Relaxed point defects in TlBiW2O8 (C2/c)

Each is one defect in a periodic cell, named by the atoms that it adds and removes. Nearby atoms may have rearranged, and its site needn't be the most stable one. Unless it was free, the lattice is the bulk crystal's, which may come from another functional.

Nb in place of one W atom (Bi8NbO64Tl8W15, charge -1), loosely relaxed in r2SCAN:
96
Lattice="10.8519 0 0.023 0.8516 0 11.5188 5.0002 -10.7086 -5.7479" pbc="T T T"
W 11.37 -10.698 -4.395
Tl 14.587 -8.445 -4.291
W 6.98 -10.694 -4.198
O 11.567 -9.046 -3.636
O 4.887 -6.104 -3.225
O 8.298 -9.568 -3.013
O 12.942 -6.513 -2.756
O 5.584 -9.975 -2.525
O 9.696 -7.021 -2.088
O 13.829 -9.872 -1.764
O 8.373 -4.525 -1.77
Nb 3.432 -5.355 -1.501
Bi 12.186 -8.266 -1.383
Tl 6.685 -7.587 -1.441
Bi 6.632 -3.013 -1.401
W 9.888 -5.372 -1.314
O 10.378 -9.85 -1.056
O 5.013 -4.479 -1.014
O 14.343 -7.131 -0.688
O 9.109 -1.656 -0.75
O 7.771 -9.977 -0.318
O 2.305 -4.564 -0.219
O 11.218 -6.476 -0.128
O 5.778 -1.14 -0.132
O 5.063 -9.578 0.167
O 10.449 -4.221 0.172
O 3.081 -0.724 0.345
O 8.498 -6.102 0.359
O 12.651 -9.044 0.819
O 7.23 -3.697 0.783
O 5.894 -6.217 1.096
O 11.33 -0.855 1.119
W 11.819 -5.31 1.346
W 6.39 -10.695 1.351
Bi 4.126 -7.76 1.395
Tl 4.158 -3.155 1.422
Tl 9.633 -8.451 1.454
Bi 9.601 -2.406 1.456
W 7.397 -5.355 1.56
O 7.872 -0.865 1.807
O 13.282 -6.215 1.874
O 6.613 -9.053 2.122
O 11.951 -3.667 2.149
O 10.683 -6.054 2.543
O 5.268 -0.718 2.562
O 8.713 -4.225 2.74
O 14.139 -9.574 2.765
O 7.985 -6.489 3.044
O 2.556 -1.117 3.038
O 11.436 -9.997 3.243
O 6.013 -4.632 3.221
O 4.713 -7.016 3.671
O 10.145 -1.665 3.673
O 8.831 -9.853 3.993
O 3.405 -4.494 3.966
W 9.322 -5.368 4.217
W 3.884 -0.001 4.227
Bi 7.098 -8.316 4.331
Tl 12.533 -7.585 4.307
Tl 7.092 -2.246 4.328
W 4.906 -5.368 4.427
Bi 12.54 -2.947 4.353
W 10.338 -0.016 4.446
O 5.373 -9.829 4.678
O 10.812 -4.486 4.687
O 9.516 -7.017 4.995
O 4.064 -1.66 4.997
O 13.62 -9.997 5.448
O 8.208 -4.632 5.415
O 6.232 -6.485 5.611
O 11.652 -1.13 5.63
O 10.913 -9.583 5.929
O 5.495 -4.227 5.916
O 14.362 -6.076 6.11
O 8.944 -0.729 6.116
O 7.632 -9.041 6.545
O 13.051 -3.684 6.528
O 11.739 -6.189 6.849
O 6.338 -0.866 6.864
W 6.823 -5.347 7.096
Bi 10.061 -7.744 7.219
Tl 10.023 -3.123 7.239
Bi 4.593 -2.418 7.21
W 13.257 -5.341 7.317
W 7.841 -0.004 7.328
O 8.34 -6.2 7.545
O 2.881 -0.876 7.552
O 7.003 -3.693 7.874
O 11.127 -0.711 8.319
O 3.672 -4.197 8.465
O 8.431 -1.13 8.804
O 11.834 -4.626 9
O 5.124 -1.673 9.419
W 9.731 -0.014 9.995
Tl 2.116 -2.283 10.104
W 5.33 -0.02 10.195

Nb in place of one W atom (Bi8NbO64Tl8W15, charge +1), loosely relaxed in r2SCAN:
96
Lattice="10.8519 0 0.023 0.8516 0 11.5188 5.0002 -10.7086 -5.7479" pbc="T T T"
W 11.379 -10.673 -4.39
Tl 14.614 -8.592 -4.344
W 6.975 -10.691 -4.184
O 11.548 -9.028 -3.616
O 4.975 -6.14 -3.186
O 8.282 -9.59 -2.985
O 12.885 -6.607 -2.836
O 5.568 -9.98 -2.51
O 9.675 -7.019 -2.042
Nb 3.565 -5.661 -1.906
O 13.807 -9.862 -1.758
O 8.434 -4.456 -1.751
Bi 12.12 -8.325 -1.387
Tl 6.818 -7.666 -1.391
W 9.922 -5.355 -1.333
Bi 6.781 -2.842 -1.341
O 10.368 -9.891 -1.032
O 4.842 -4.374 -0.98
O 14.279 -7.155 -0.732
O 8.917 -1.697 -0.733
O 3.413 -4.2 -0.539
O 7.764 -9.997 -0.299
O 5.809 -1.107 -0.151
O 11.303 -6.41 -0.147
O 5.036 -9.554 0.189
O 10.544 -4.203 0.153
O 3.083 -0.688 0.348
O 8.541 -6.052 0.382
O 12.627 -9.028 0.843
O 7.165 -3.706 0.814
O 5.91 -6.277 1.056
O 11.328 -0.867 1.128
Bi 4.114 -7.747 1.401
W 11.65 -5.368 1.445
Tl 9.55 -8.597 1.471
Bi 9.647 -2.395 1.485
W 12.816 -10.697 1.576
W 7.381 -5.365 1.56
O 13.281 -5.995 1.707
Tl 4.265 -3.085 1.688
O 7.886 -0.819 1.812
O 6.572 -9.066 2.149
O 11.798 -3.691 2.189
O 5.277 -0.701 2.563
O 10.653 -6.227 2.654
O 8.739 -4.268 2.732
O 14.153 -9.6 2.769
O 2.543 -1.137 3.046
O 7.94 -6.503 3.063
O 11.429 -9.997 3.238
O 5.992 -4.662 3.223
O 4.681 -7.025 3.667
O 10.126 -1.661 3.689
O 8.831 -9.798 3.993
O 3.388 -4.474 3.954
W 3.868 -0.031 4.24
Bi 7.089 -8.31 4.348
W 9.248 -5.388 4.251
Bi 12.47 -2.936 4.334
Tl 7.107 -2.193 4.294
W 10.317 -10.704 4.45
Tl 12.556 -7.641 4.367
W 4.866 -5.375 4.431
W 10.317 -0.002 4.464
O 5.39 -9.931 4.72
O 10.745 -4.534 4.701
O 4.045 -1.689 5.009
O 9.377 -7.026 5.061
O 13.634 -9.951 5.444
O 8.127 -4.598 5.441
O 11.621 -1.115 5.642
O 6.204 -6.474 5.653
O 10.918 -9.554 5.933
O 5.47 -4.215 5.904
O 14.308 -6.07 6.049
O 8.921 -0.709 6.12
O 12.893 -3.719 6.484
O 7.606 -9.035 6.583
O 11.685 -6.266 6.79
O 6.318 -0.86 6.85
W 6.892 -5.283 7.03
W 1.359 -0.002 7.125
Bi 10.033 -7.772 7.221
W 13.175 -5.354 7.235
Tl 10.066 -3.106 7.236
Bi 4.647 -2.412 7.184
O 8.387 -6.092 7.549
O 2.856 -0.881 7.572
O 6.915 -3.677 7.885
O 3.641 -4.298 8.344
O 11.105 -0.747 8.344
O 8.393 -1.14 8.801
O 11.859 -4.672 8.943
O 5.054 -1.627 9.425
W 9.719 -0.02 9.992
Tl 2.325 -2.233 10.069

Nb in place of one W atom (Bi8NbO64Tl8W15, atomic moments summing to 0.9 μB), loosely relaxed in r2SCAN:
96
Lattice="10.8519 0 0.023 0.8516 0 11.5188 5.0002 -10.7086 -5.7479" pbc="T T T"
W 11.387 -10.67 -4.388
Tl 14.631 -8.511 -4.346
W 6.974 -10.697 -4.187
O 11.592 -9.038 -3.617
O 4.951 -6.094 -3.174
O 8.271 -9.588 -2.984
O 12.886 -6.61 -2.836
O 5.564 -9.987 -2.511
O 9.672 -7.015 -2.04
Nb 3.597 -5.656 -1.892
O 8.423 -4.456 -1.768
O 13.808 -9.86 -1.749
Bi 12.141 -8.31 -1.388
Tl 6.8 -7.637 -1.42
Bi 6.721 -2.847 -1.363
W 9.905 -5.351 -1.328
O 10.364 -9.875 -1.036
O 4.789 -4.334 -0.905
O 14.285 -7.176 -0.728
O 8.943 -1.697 -0.737
O 3.343 -4.16 -0.533
O 7.758 -10.006 -0.297
O 11.301 -6.406 -0.14
O 5.813 -1.115 -0.15
O 10.547 -4.196 0.15
O 5.031 -9.561 0.192
O 8.544 -6.036 0.376
O 3.084 -0.699 0.351
O 12.635 -9.027 0.844
O 7.17 -3.703 0.817
O 5.916 -6.292 1.032
O 11.327 -0.876 1.127
Bi 4.128 -7.761 1.385
W 11.654 -5.364 1.449
Tl 9.532 -8.576 1.463
Bi 9.634 -2.396 1.479
W 12.812 -10.697 1.582
W 7.368 -5.363 1.561
O 13.283 -5.996 1.704
Tl 4.256 -3.084 1.696
O 7.881 -0.843 1.812
O 6.579 -9.072 2.145
O 11.82 -3.682 2.178
O 5.274 -0.689 2.562
O 10.659 -6.216 2.661
O 8.735 -4.266 2.745
O 14.154 -9.604 2.77
O 7.946 -6.508 3.044
O 2.545 -1.136 3.045
O 11.432 -9.987 3.239
O 5.989 -4.685 3.19
O 4.68 -7.045 3.667
O 10.106 -1.66 3.686
O 8.83 -9.813 3.994
O 3.39 -4.475 3.956
W 9.275 -5.395 4.24
W 3.87 -0.028 4.244
Bi 12.497 -2.962 4.347
Tl 7.095 -2.228 4.295
W 10.319 -10.704 4.449
Bi 7.09 -8.279 4.357
Tl 12.558 -7.649 4.374
W 4.876 -5.393 4.433
W 10.315 -0.01 4.463
O 5.391 -9.919 4.72
O 10.765 -4.519 4.706
O 9.386 -7.045 5.034
O 4.06 -1.686 5.002
O 13.635 -9.96 5.446
O 8.169 -4.621 5.461
O 6.211 -6.467 5.614
O 11.615 -1.12 5.643
O 10.925 -9.569 5.93
O 5.457 -4.201 5.87
O 14.303 -6.075 6.043
O 8.917 -0.717 6.127
O 12.901 -3.72 6.493
O 7.61 -9.043 6.575
O 11.681 -6.254 6.803
O 6.314 -0.847 6.848
W 6.942 -5.233 7.016
W 1.364 -0.008 7.128
Bi 9.997 -7.748 7.23
W 13.183 -5.358 7.249
Tl 10.066 -3.11 7.235
Bi 4.669 -2.455 7.195
O 8.352 -6.228 7.584
O 2.85 -0.891 7.573
O 6.868 -3.603 7.881
O 3.647 -4.297 8.34
O 11.098 -0.747 8.347
O 8.382 -1.142 8.812
O 11.856 -4.668 8.956
O 5.088 -1.636 9.429
W 9.731 -0.021 9.997
Tl 2.323 -2.257 10.06

Nb in place of one W atom (Bi8NbO64Tl8W15, charge +2, atomic moments summing to 0.9 μB), loosely relaxed in r2SCAN:
96
Lattice="10.8519 0 0.023 0.8516 0 11.5188 5.0002 -10.7086 -5.7479" pbc="T T T"
W 11.369 -10.676 -4.386
Tl 14.606 -8.636 -4.39
W 6.974 -10.683 -4.184
O 11.506 -9.027 -3.609
O 4.966 -6.246 -3.268
O 8.286 -9.595 -2.98
O 12.907 -6.697 -2.891
O 5.561 -9.967 -2.508
O 9.693 -7.038 -2.035
Nb 3.563 -5.818 -2.041
O 13.796 -9.843 -1.758
O 8.463 -4.46 -1.765
Bi 12.066 -8.375 -1.378
Tl 6.833 -7.682 -1.393
W 15.308 -10.69 -1.281
W 9.935 -5.375 -1.333
Bi 6.895 -2.802 -1.311
O 10.371 -9.898 -1.021
O 4.918 -4.518 -0.908
O 8.905 -1.704 -0.754
O 14.312 -7.143 -0.714
O 3.633 -4.27 -0.6
O 7.756 -9.993 -0.3
O 11.297 -6.406 -0.135
O 5.815 -1.117 -0.139
O 10.558 -4.183 0.136
O 5.029 -9.538 0.186
O 8.546 -6.033 0.38
O 3.076 -0.71 0.365
O 12.578 -9.037 0.845
O 7.184 -3.686 0.836
O 5.913 -6.261 1.044
O 11.318 -0.844 1.124
W 6.358 -10.697 1.373
Bi 4.152 -7.739 1.415
W 11.645 -5.334 1.439
Tl 9.564 -8.546 1.491
Bi 9.659 -2.387 1.522
W 12.787 -10.702 1.57
O 13.309 -5.894 1.63
W 7.383 -5.355 1.561
Tl 4.248 -2.99 1.752
O 7.888 -0.792 1.811
O 6.539 -9.048 2.147
O 11.774 -3.643 2.184
O 5.273 -0.716 2.571
O 10.686 -6.212 2.663
O 8.75 -4.267 2.746
O 14.144 -9.595 2.753
O 7.951 -6.505 3.046
O 2.539 -1.136 3.054
O 11.417 -10.026 3.233
O 5.991 -4.664 3.218
O 4.64 -7.011 3.662
O 10.123 -1.65 3.695
O 8.817 -9.835 3.994
O 3.381 -4.444 3.957
W 9.268 -5.398 4.241
Bi 7.116 -8.303 4.348
Bi 12.454 -2.917 4.334
Tl 7.111 -2.206 4.311
W 3.862 -0.034 4.251
Tl 12.554 -7.647 4.356
W 4.853 -5.362 4.423
O 5.391 -9.936 4.704
O 10.747 -4.535 4.719
O 9.384 -7.044 5.036
O 4.04 -1.687 5.019
O 13.623 -9.955 5.421
O 8.135 -4.615 5.441
O 6.201 -6.475 5.617
O 11.608 -1.098 5.644
O 10.905 -9.573 5.927
O 5.474 -4.207 5.896
O 14.304 -6.027 6.06
O 8.903 -0.696 6.112
O 12.907 -3.69 6.504
O 7.64 -9.028 6.577
O 11.681 -6.242 6.786
O 6.309 -0.903 6.846
W 6.925 -5.29 6.98
Bi 10.044 -7.798 7.21
W 13.157 -5.322 7.237
Tl 10.048 -3.081 7.221
Bi 4.632 -2.421 7.2
O 8.391 -6.111 7.547
O 2.853 -0.86 7.571
O 6.89 -3.741 7.915
O 11.105 -0.745 8.342
O 3.622 -4.315 8.427
O 8.402 -1.144 8.78
O 11.891 -4.703 8.949
O 5.06 -1.665 9.445
Tl 2.151 -2.168 10.044
W 9.717 -0.001 9.968
W 5.304 -0.027 10.196
